Relaxed structures from a DFT study of these cases:
- the reaction Mn* + pyridine(g) → Mn(py)* (py = pyridine) at a top Mn atom (originally bonded to 5 Cl) on MnCl2(10-14)
- the reaction Mn(py)* + 2 Cl* → Mn vacancy + MnCl2(py)(g) (py = pyridine) at a top Mn atom (originally bonded to 5 Cl) on MnCl2(10-14)
- the reaction Mn* + 2 Cl* → Mn vacancy + MnCl2(g) at a top Mn atom (originally bonded to 5 Cl) on MnCl2(10-14)
- the reaction Mn* + 2 Cl* + pyridine(g) → Mn vacancy + MnCl2(py)(g) (py = pyridine) at a top Mn atom (originally bonded to 5 Cl) on MnCl2(10-14)
- the etch reaction MnCl2(s) + pyridine(g) → MnCl2(py)(g) (py = pyridine) of bulk MnCl2 (R-3m)
- a top Mn atom (originally bonded to 5 Cl) carrying 1 py (py = pyridine) on MnCl2(10-14)

They can include metastable forms and reference structures, such as a clean host or a free molecule. Learned potentials proposed many of the starting structures, and made any amorphous part.

A slab (C5Cl48H5Mn24N, net moment 120 μB), relaxed in r2SCAN+rVV10 with the first 18 atoms held:
83
Lattice="13.1473 0 0 5.2802 12.0403 0 0 0 27.5" pbc="T T F"
Cl 13.055 0.14 6
Cl 2.979 2.147 6
Cl 6.051 4.154 6
Cl 9.121 6.161 6
Cl 12.193 8.168 6
Cl 15.264 10.174 6
Cl 8.175 0.903 6.336
Cl 11.246 2.909 6.336
Cl 14.317 4.916 6.336
Cl 4.241 6.923 6.336
Cl 7.312 8.93 6.336
Cl 10.383 10.937 6.336
Mn 10.707 0.38 6.488
Mn 13.779 2.386 6.488
Mn 3.703 4.393 6.488
Mn 6.774 6.4 6.488
Mn 9.845 8.407 6.488
Mn 12.916 10.414 6.488
Mn 8.027 1.135 8.83
Mn 11.096 3.136 8.837
Mn 14.164 5.143 8.831
Mn 4.087 7.166 8.83
Mn 7.155 9.172 8.837
Mn 10.221 11.177 8.833
Cl 10.533 0.655 8.929
Cl 5.55 1.581 8.876
Cl 13.596 2.656 8.928
Cl 8.621 3.581 8.883
Cl 3.52 4.675 8.923
Cl 11.686 5.584 8.88
Cl 6.591 6.686 8.923
Cl 14.751 7.59 8.874
Cl 9.657 8.689 8.924
Cl 4.68 9.614 8.899
Cl 12.729 10.695 8.924
Cl 7.741 11.617 8.898
Cl 7.962 1.228 11.394
Mn 5.489 1.67 11.439
Cl 3.001 2.166 11.353
Cl 11.034 3.237 11.402
Mn 8.564 3.667 11.441
Cl 6.067 4.167 11.367
Cl 14.102 5.238 11.395
Mn 11.63 5.673 11.439
Cl 9.121 6.161 11.373
Cl 4.018 7.248 11.383
Mn 14.693 7.681 11.435
Cl 12.177 8.159 11.367
Cl 7.101 9.255 11.406
Cl 15.237 10.159 11.354
Cl 10.178 11.273 11.383
Mn 4.62 9.716 11.465
Mn 7.675 11.713 11.462
Cl 13.067 0.123 11.551
Mn 2.827 2.426 13.786
Mn 5.89 4.42 13.801
Mn 8.959 6.413 13.806
Mn 12.011 8.421 13.801
Mn 15.074 10.422 13.787
Cl 5.378 1.912 13.943
Cl 14.518 7.881 13.939
Cl 4.397 9.767 13.946
Cl 7.718 11.938 13.943
Cl 8.424 3.895 13.951
Cl 11.477 5.892 13.952
Mn 12.946 0.306 14.12
Cl 10.508 0.617 14.283
Cl 13.64 2.665 14.282
Cl 3.554 4.668 14.328
Cl 12.731 10.655 14.337
Cl 6.623 6.654 14.375
Cl 9.67 8.652 14.369
H 6.469 10.218 15.954
N 5.357 11.929 16.258
H 12.133 1.57 16.738
C 6.049 10.874 16.707
C 12.684 0.731 17.149
C 6.227 10.624 18.057
H 6.794 9.758 18.37
C 12.816 0.552 18.515
C 5.667 11.498 18.978
H 12.362 1.259 19.196
H 5.789 11.33 20.041

A slab (C5Cl48H5Mn24N, net moment 120 μB), relaxed in r2SCAN+rVV10 with the first 18 atoms held:
83
Lattice="13.1473 0 0 5.2802 12.0403 0 0 0 27.5" pbc="T T F"
Cl 13.055 0.14 6
Cl 2.979 2.147 6
Cl 6.051 4.154 6
Cl 9.121 6.161 6
Cl 12.193 8.168 6
Cl 15.264 10.174 6
Cl 8.175 0.903 6.336
Cl 11.246 2.909 6.336
Cl 14.317 4.916 6.336
Cl 4.241 6.923 6.336
Cl 7.312 8.93 6.336
Cl 10.383 10.937 6.336
Mn 10.707 0.38 6.488
Mn 13.779 2.386 6.488
Mn 3.703 4.393 6.488
Mn 6.774 6.4 6.488
Mn 9.845 8.407 6.488
Mn 12.916 10.414 6.488
Mn 8.027 1.131 8.829
Mn 11.097 3.134 8.835
Mn 14.166 5.144 8.829
Mn 4.089 7.171 8.833
Mn 7.158 9.171 8.837
Mn 10.217 11.175 8.835
Cl 10.535 0.653 8.928
Cl 5.55 1.577 8.873
Cl 13.596 2.656 8.927
Cl 8.619 3.577 8.879
Cl 3.521 4.678 8.923
Cl 11.688 5.58 8.881
Cl 6.591 6.687 8.924
Cl 14.754 7.592 8.87
Cl 9.658 8.687 8.923
Cl 4.684 9.618 8.897
Cl 12.727 10.693 8.925
Cl 7.74 11.613 8.909
Cl 3.002 2.155 11.327
Cl 15.242 10.164 11.34
Cl 7.966 1.224 11.394
Mn 5.494 1.659 11.434
Cl 11.031 3.231 11.4
Mn 8.563 3.668 11.439
Cl 6.061 4.159 11.358
Cl 14.108 5.24 11.395
Mn 11.63 5.666 11.441
Cl 9.122 6.156 11.363
Cl 4.023 7.258 11.389
Mn 14.699 7.682 11.43
Cl 12.186 8.154 11.355
Cl 7.102 9.255 11.412
Cl 10.17 11.267 11.393
Mn 4.627 9.73 11.465
Mn 7.665 11.706 11.489
Cl 13.068 0.126 11.57
Mn 2.816 2.437 13.741
Mn 5.887 4.416 13.792
Mn 8.947 6.415 13.797
Mn 11.998 8.42 13.787
Mn 15.053 10.429 13.76
Cl 5.369 1.911 13.933
Cl 8.421 3.895 13.945
Cl 11.477 5.897 13.949
Cl 14.523 7.898 13.937
Cl 4.412 9.794 13.953
Cl 7.691 11.964 13.986
Mn 12.928 0.322 14.194
Cl 13.619 2.691 14.194
Cl 10.488 0.595 14.335
Cl 3.548 4.658 14.345
Cl 6.607 6.65 14.343
Cl 9.658 8.657 14.328
Cl 12.711 10.657 14.316
N 0.047 0.035 16.381
H 1.407 1.576 16.493
H 17.124 10.521 16.469
C 0.896 0.813 17.066
C 17.798 11.134 17.053
C 1.102 0.679 18.428
C 4.802 10.931 18.414
H 1.799 1.336 18.93
H 17.382 10.151 18.904
C 5.686 11.737 19.116
H 5.829 11.602 20.181

A molecule (C5Cl2H5MnN, net moment 5 μB), relaxed in r2SCAN+rVV10:
14
C5Cl2H5MnN
Mn -0.444 -1.831 -2.16
Cl -1.159 -0.569 -3.837
Cl 0.095 -3.819 -1.338
N -0.109 -0.446 -0.527
C 0.339 -0.887 0.659
C 0.565 -0.034 1.725
C 0.321 1.323 1.561
C -0.142 1.779 0.334
C -0.344 0.865 -0.685
H 0.511 -1.955 0.728
H 0.926 -0.432 2.664
H 0.489 2.015 2.377
H -0.345 2.828 0.163
H -0.703 1.162 -1.664
